Relaxed structures from a DFT study of Al(acac)I2 adsorbed on Al/Rh-terminated RhAl(110)

They can include metastable forms and reference structures, such as a clean host or a free molecule. Learned potentials proposed many of the starting structures, and made any amorphous part.

A slab (Al57C5H7I2O2Rh56), relaxed in rev-vdW-DF2 with the first 56 atoms held:
129
Lattice="14.6469 0 0 -4.8823 12.0831 0 0 0 27.5" pbc="T T F"
Al 3.662 0 6
Al 10.985 0 6
Rh 1.221 0.863 6
Rh 8.544 0.863 6
Al 6.103 1.726 6
Al 13.426 1.726 6
Rh 3.662 2.589 6
Rh 10.985 2.589 6
Al 1.221 3.452 6
Al 8.544 3.452 6
Rh -1.221 4.315 6
Rh 6.103 4.315 6
Al 3.662 5.178 6
Al 10.985 5.178 6
Rh 1.221 6.042 6
Rh 8.544 6.042 6
Al -1.221 6.905 6
Al 6.103 6.905 6
Rh 3.662 7.768 6
Rh 10.985 7.768 6
Al 1.221 8.631 6
Al 8.544 8.631 6
Rh -1.221 9.494 6
Rh 6.103 9.494 6
Al -3.662 10.357 6
Al 3.662 10.357 6
Rh 1.221 11.22 6
Rh 8.544 11.22 6
Al 0 0 8.114
Al 7.323 0 8.114
Rh 4.882 0.863 8.114
Rh 12.206 0.863 8.114
Al 2.441 1.726 8.114
Al 9.765 1.726 8.114
Rh 0 2.589 8.114
Rh 7.323 2.589 8.114
Al 4.882 3.452 8.114
Al 12.206 3.452 8.114
Rh 2.441 4.315 8.114
Rh 9.765 4.315 8.114
Al 0 5.178 8.114
Al 7.323 5.178 8.114
Rh -2.441 6.042 8.114
Rh 4.882 6.042 8.114
Al 2.441 6.905 8.114
Al 9.765 6.905 8.114
Rh 0 7.768 8.114
Rh 7.323 7.768 8.114
Al -2.441 8.631 8.114
Al 4.882 8.631 8.114
Rh 2.441 9.494 8.114
Rh 9.765 9.494 8.114
Al 0 10.357 8.114
Al 7.323 10.357 8.114
Rh -2.441 11.22 8.114
Rh 4.882 11.22 8.114
Al 3.662 0 10.23
Rh 8.559 0.841 10.203
Rh 1.214 0.87 10.185
Al 6.095 1.734 10.232
Al 13.421 1.724 10.23
Rh 3.649 2.594 10.181
Rh 11.003 2.57 10.204
Al 1.215 3.45 10.248
Al 8.54 3.459 10.233
Rh -1.212 4.308 10.185
Rh 6.097 4.312 10.173
Al 3.658 5.173 10.235
Al 10.983 5.189 10.232
Rh 1.221 6.041 10.184
Rh 8.544 6.041 10.172
Al -1.216 6.91 10.235
Al 6.105 6.892 10.231
Rh 3.654 7.775 10.185
Rh 10.992 7.769 10.173
Al 1.226 8.633 10.247
Al 8.549 8.622 10.232
Rh -1.208 9.489 10.181
Rh 6.084 9.513 10.203
Al -3.653 10.349 10.231
Al 3.667 10.36 10.23
Rh 1.227 11.212 10.185
Rh 8.53 11.242 10.202
Al 10.984 0 10.302
Rh 4.865 0.874 12.237
Rh 7.31 2.608 12.236
Rh 9.757 4.338 12.237
Rh 4.876 6.021 12.237
Rh -2.436 6.062 12.238
Rh 7.331 7.743 12.235
Rh 0.017 7.773 12.25
Rh 9.78 9.474 12.234
Rh -2.424 11.21 12.237
Rh -0.059 2.536 12.278
Rh 2.425 4.309 12.25
Rh 2.496 9.552 12.276
Al 7.265 0.076 12.379
Rh 12.2 0.856 12.414
Al 2.434 1.711 12.401
Al 9.72 1.79 12.379
Al 4.877 3.449 12.422
Al 12.156 3.536 12.384
Al -0.017 5.179 12.392
Al 7.316 5.177 12.428
Al 2.459 6.903 12.39
Al 9.771 6.904 12.427
Al 4.932 8.546 12.385
Al -2.435 8.634 12.422
Al 7.369 10.288 12.367
Al 0.006 10.372 12.402
Rh 4.887 11.229 12.416
Al -4.824 12.006 12.379
Al 6.127 12.063 14.385
I 13.566 1.906 14.756
I 3.541 10.126 14.753
O 6.955 10.899 15.512
O 10.245 0.984 15.691
C 6.866 10.86 16.802
C 10.291 0.766 16.967
H 7.235 8.788 17.061
H 8.674 9.804 17.16
H 8.46 1.704 17.49
C 7.614 9.745 17.454
C 6.123 11.789 17.544
H 9.876 2.754 17.592
C 9.517 1.734 17.8
H 7.527 9.76 18.545
H 6.101 11.684 18.627
H 9.595 1.523 18.872

A slab (Al57C5H7I2O2Rh56), relaxed in rev-vdW-DF2 with the first 56 atoms held:
129
Lattice="14.6469 0 0 -4.8823 12.0831 0 0 0 27.5" pbc="T T F"
Al 3.662 0 6
Al 10.985 0 6
Rh 1.221 0.863 6
Rh 8.544 0.863 6
Al 6.103 1.726 6
Al 13.426 1.726 6
Rh 3.662 2.589 6
Rh 10.985 2.589 6
Al 1.221 3.452 6
Al 8.544 3.452 6
Rh -1.221 4.315 6
Rh 6.103 4.315 6
Al 3.662 5.178 6
Al 10.985 5.178 6
Rh 1.221 6.042 6
Rh 8.544 6.042 6
Al -1.221 6.905 6
Al 6.103 6.905 6
Rh 3.662 7.768 6
Rh 10.985 7.768 6
Al 1.221 8.631 6
Al 8.544 8.631 6
Rh -1.221 9.494 6
Rh 6.103 9.494 6
Al -3.662 10.357 6
Al 3.662 10.357 6
Rh 1.221 11.22 6
Rh 8.544 11.22 6
Al 0 0 8.114
Al 7.323 0 8.114
Rh 4.882 0.863 8.114
Rh 12.206 0.863 8.114
Al 2.441 1.726 8.114
Al 9.765 1.726 8.114
Rh 0 2.589 8.114
Rh 7.323 2.589 8.114
Al 4.882 3.452 8.114
Al 12.206 3.452 8.114
Rh 2.441 4.315 8.114
Rh 9.765 4.315 8.114
Al 0 5.178 8.114
Al 7.323 5.178 8.114
Rh -2.441 6.042 8.114
Rh 4.882 6.042 8.114
Al 2.441 6.905 8.114
Al 9.765 6.905 8.114
Rh 0 7.768 8.114
Rh 7.323 7.768 8.114
Al -2.441 8.631 8.114
Al 4.882 8.631 8.114
Rh 2.441 9.494 8.114
Rh 9.765 9.494 8.114
Al 0 10.357 8.114
Al 7.323 10.357 8.114
Rh -2.441 11.22 8.114
Rh 4.882 11.22 8.114
Al 3.659 0.012 10.231
Rh 1.22 0.863 10.172
Rh 8.544 0.863 10.184
Al 6.107 1.731 10.235
Al 13.428 1.715 10.232
Rh 3.668 2.592 10.173
Rh 10.977 2.597 10.185
Al 1.224 3.445 10.233
Al 8.55 3.454 10.247
Rh -1.239 4.335 10.204
Rh 6.116 4.311 10.181
Al 3.67 5.17 10.232
Al 10.991 5.181 10.23
Rh 8.551 6.034 10.185
Rh 1.206 6.064 10.203
Al 6.103 6.905 10.23
Rh 10.999 7.745 10.202
Rh 3.655 7.775 10.185
Al 1.215 8.628 10.23
Al 8.535 8.639 10.231
Rh -1.202 9.475 10.203
Rh 6.09 9.499 10.181
Al -3.666 10.365 10.232
Al 3.656 10.355 10.248
Rh 1.229 11.212 10.185
Rh 8.537 11.218 10.173
Al 6.099 12.078 10.235
Al -1.221 6.904 10.302
Rh 12.2 0.843 12.237
Rh 4.888 0.883 12.237
Rh 0.007 2.567 12.236
Rh 7.34 2.595 12.25
Rh 2.455 4.296 12.236
Rh 4.9 6.031 12.237
Rh 7.306 7.778 12.237
Rh 9.749 9.514 12.235
Rh -2.449 11.244 12.235
Rh 9.822 4.37 12.277
Rh 2.385 9.437 12.277
Rh 4.865 11.214 12.25
Al 7.306 0.001 12.39
Al 14.64 0 12.427
Al 2.448 1.727 12.427
Al 9.782 1.725 12.391
Al 12.255 3.368 12.384
Al 4.888 3.455 12.422
Al 0.044 5.113 12.376
Al 7.33 5.194 12.401
Rh -2.435 6.049 12.415
Al 2.499 6.828 12.379
Al 9.707 6.981 12.379
Rh -0.005 7.759 12.415
Al 4.876 8.616 12.402
Al -2.487 8.698 12.369
Al -0.05 10.441 12.385
Al 7.317 10.354 12.422
Al -1.229 6.921 14.385
I 10.846 4.982 14.755
I 1.34 8.846 14.755
O -2.061 8.04 15.553
O -0.465 5.869 15.656
C -2.057 7.968 16.845
C -0.591 5.981 16.939
H 10.738 8.942 17.202
H -2.504 10.009 17.226
H -0.202 3.954 17.436
H 1.215 5.004 17.481
C -2.863 9.016 17.539
C -1.356 6.982 17.554
C 0.145 4.955 17.736
H -1.406 6.997 18.641
H -2.817 8.929 18.63
H 0.013 5.086 18.815

A slab (Al57C5H7I2O2Rh56), relaxed in rev-vdW-DF2 with the first 56 atoms held:
129
Lattice="14.6469 0 0 -4.8823 12.0831 0 0 0 27.5" pbc="T T F"
Al 3.662 0 6
Al 10.985 0 6
Rh 1.221 0.863 6
Rh 8.544 0.863 6
Al 6.103 1.726 6
Al 13.426 1.726 6
Rh 3.662 2.589 6
Rh 10.985 2.589 6
Al 1.221 3.452 6
Al 8.544 3.452 6
Rh -1.221 4.315 6
Rh 6.103 4.315 6
Al 3.662 5.178 6
Al 10.985 5.178 6
Rh 1.221 6.042 6
Rh 8.544 6.042 6
Al -1.221 6.905 6
Al 6.103 6.905 6
Rh 3.662 7.768 6
Rh 10.985 7.768 6
Al 1.221 8.631 6
Al 8.544 8.631 6
Rh -1.221 9.494 6
Rh 6.103 9.494 6
Al -3.662 10.357 6
Al 3.662 10.357 6
Rh 1.221 11.22 6
Rh 8.544 11.22 6
Al 0 0 8.114
Al 7.323 0 8.114
Rh 4.882 0.863 8.114
Rh 12.206 0.863 8.114
Al 2.441 1.726 8.114
Al 9.765 1.726 8.114
Rh 0 2.589 8.114
Rh 7.323 2.589 8.114
Al 4.882 3.452 8.114
Al 12.206 3.452 8.114
Rh 2.441 4.315 8.114
Rh 9.765 4.315 8.114
Al 0 5.178 8.114
Al 7.323 5.178 8.114
Rh -2.441 6.042 8.114
Rh 4.882 6.042 8.114
Al 2.441 6.905 8.114
Al 9.765 6.905 8.114
Rh 0 7.768 8.114
Rh 7.323 7.768 8.114
Al -2.441 8.631 8.114
Al 4.882 8.631 8.114
Rh 2.441 9.494 8.114
Rh 9.765 9.494 8.114
Al 0 10.357 8.114
Al 7.323 10.357 8.114
Rh -2.441 11.22 8.114
Rh 4.882 11.22 8.114
Al 3.66 0.013 10.227
Rh 1.203 0.877 10.186
Rh 8.544 0.852 10.19
Al 6.1 1.721 10.235
Al 13.421 1.728 10.244
Rh 3.655 2.591 10.163
Rh 10.987 2.577 10.183
Al 8.544 3.447 10.236
Rh -1.204 4.321 10.203
Rh 6.117 4.298 10.17
Al 3.681 5.168 10.222
Al 10.979 5.181 10.228
Rh 8.542 6.048 10.178
Rh 1.205 6.061 10.24
Al -1.224 6.906 10.245
Al 6.115 6.903 10.222
Rh 3.656 7.779 10.194
Rh 10.981 7.772 10.172
Al 8.539 8.634 10.228
Rh -1.207 9.483 10.17
Rh 6.092 9.504 10.182
Al -3.666 10.363 10.227
Rh 1.241 11.202 10.184
Rh 8.527 11.232 10.188
Al 10.975 -0.001 10.258
Al 1.211 3.448 10.256
Al 1.212 8.63 10.279
Al 3.645 10.353 10.278
Rh 4.882 0.881 12.236
Rh 7.323 2.58 12.246
Rh 9.751 4.322 12.234
Rh 4.966 6.005 12.206
Rh 12.178 6.057 12.225
Rh 7.321 7.778 12.238
Rh 9.737 9.498 12.229
Rh -2.457 11.256 12.223
Rh 12.204 0.913 12.294
Rh -0.059 2.59 12.288
Rh 2.495 4.276 12.265
Al 2.567 6.862 12.299
Rh 4.864 11.214 12.275
Al 2.442 1.735 12.438
Al 9.754 1.743 12.422
Al 12.161 3.51 12.368
Al 7.348 5.163 12.432
Al 9.744 6.911 12.411
Rh -0.15 7.886 12.393
Al 4.891 8.641 12.365
Al -2.514 8.7 12.362
Rh 2.323 9.444 12.398
Al -0.057 10.444 12.365
Al 7.324 10.367 12.409
Al -4.855 12.033 12.412
Al 2.417 12.07 12.437
Al 4.89 3.441 12.453
Al 0.017 5.165 12.547
O 2.69 7.02 14.162
C 2.1 8.331 14.343
O 0.337 5.726 14.379
Al 2.145 5.267 14.499
C -0.184 7.048 14.455
C 0.636 8.215 14.469
I 13.56 1.492 14.664
H -2.215 6.351 14.767
H 0.161 9.09 14.926
C -1.481 7.04 15.224
H -1.929 8.042 15.281
H 3.863 9.156 15.294
C 2.785 9.062 15.481
H 2.367 10.07 15.606
H -1.28 6.675 16.247
H 2.642 8.496 16.42
I 2.698 4.482 16.819
